Relaxed crystal structures

RbSrRh4As4 (Cmmm), relaxed in r2SCAN:
{"group": "Cmmm", "cell": {"a": 5.694, "b": 12.938, "c": 5.7}, "sites": [["Rb", "2a", 0, 0, 0], ["Sr", "2c", 0.5, 0, 0.5], ["Rh", "8m", 0.25, 0.25, 0.2528], ["As", "4i", 0, 0.3537, 0], ["As", "4j", 0, 0.1418, 0.5]]}

NaSr2Rh (R-3m), relaxed in r2SCAN:
{"group": "R-3m", "cell": {"a": 4.319, "c": 29.379}, "sites": [["Rh", "3a", 0, 0, 0], ["Na", "3b", 0, 0, 0.5], ["Sr", "6c", 0, 0, 0.2808]]}

Li6SrRh2 (P6/mmm), relaxed in r2SCAN:
{"group": "P6/mmm", "cell": {"a": 4.382, "c": 9.522}, "sites": [["Sr", "1b", 0, 0, 0.5], ["Rh", "2e", 0, 0, 0.1367], ["Li", "2c", "1/3", "2/3", 0], ["Li", "4h", "1/3", "2/3", 0.2421]]}

Sr2Mg2Rh (P4/nmm), relaxed in r2SCAN:
{"group": "P4/nmm", "origin": 2, "cell": {"a": 4.393, "c": 18.043}, "sites": [["Mg", "4f", 0.75, 0.25, 0.0811], ["Rh", "2c", 0.25, 0.25, 0.0017], ["Sr", "2c", 0.25, 0.25, 0.2501], ["Sr", "2c", 0.25, 0.25, 0.5823]]}

Sr2Mg2Rh (P21/m), relaxed in r2SCAN:
{"group": "P2_1/m", "cell": {"a": 8.184, "b": 4.335, "c": 9.053, "beta": 100.65}, "sites": [["Rh", "2e", 0.253, 0.25, 0.0192], ["Mg", "2e", 0.9168, 0.25, 0.9087], ["Mg", "2e", 0.5432, 0.25, 0.9029], ["Sr", "2e", 0.8016, 0.25, 0.2512], ["Sr", "2e", 0.3156, 0.25, 0.3591]]}

Sr2Mg2Rh (P21/m), relaxed in PBEsol:
{"group": "P2_1/m", "cell": {"a": 8.151, "b": 4.287, "c": 8.804, "beta": 101.07}, "sites": [["Rh", "2e", 0.2532, 0.25, 0.0184], ["Mg", "2e", 0.9169, 0.25, 0.9037], ["Mg", "2e", 0.5405, 0.25, 0.8974], ["Sr", "2e", 0.8037, 0.25, 0.2539], ["Sr", "2e", 0.3157, 0.25, 0.3635]]}

KSr3Mg4Rh2 (Pm), relaxed in r2SCAN:
{"group": "Pm", "cell": {"a": 8.131, "b": 4.266, "c": 9.582, "beta": 95.62}, "sites": [["Rh", "1a", 0.251, 0, 0.005], ["Mg", "1a", 0.9251, 0, 0.9055], ["Mg", "1a", 0.5532, 0, 0.9023], ["Sr", "1a", 0.7761, 0, 0.2282], ["K", "1a", 0.2872, 0, 0.376], ["Rh", "1b", 0.7487, 0.5, 0.9798], ["Mg", "1b", 0.0768, 0.5, 0.0841], ["Mg", "1b", 0.4442, 0.5, 0.0858], ["Sr", "1b", 0.2219, 0.5, 0.7652], ["Sr", "1b", 0.716, 0.5, 0.6463]]}

NaSr3Mg4Rh2 (Pm), relaxed in r2SCAN:
{"group": "Pm", "cell": {"a": 8.197, "b": 4.271, "c": 8.723, "beta": 104.58}, "sites": [["Rh", "1a", 0.251, 0, 0.006], ["Mg", "1a", 0.9101, 0, 0.8997], ["Mg", "1a", 0.5361, 0, 0.9018], ["Sr", "1a", 0.8247, 0, 0.2647], ["Na", "1a", 0.3159, 0, 0.3569], ["Rh", "1b", 0.7457, 0.5, 0.9866], ["Mg", "1b", 0.0939, 0.5, 0.0956], ["Mg", "1b", 0.4601, 0.5, 0.1092], ["Sr", "1b", 0.179, 0.5, 0.729], ["Sr", "1b", 0.6533, 0.5, 0.6247]]}

LiSr2MgRh (P21/m), relaxed in r2SCAN:
{"group": "P2_1/m", "cell": {"a": 8.21, "b": 4.278, "c": 8.9, "beta": 78.19}, "sites": [["Rh", "2e", 0.236, 0.25, 0.0178], ["Mg", "2e", 0.9568, 0.25, 0.8991], ["Li", "2e", 0.5798, 0.25, 0.9229], ["Sr", "2e", 0.6974, 0.25, 0.2472], ["Sr", "2e", 0.1917, 0.25, 0.355]]}
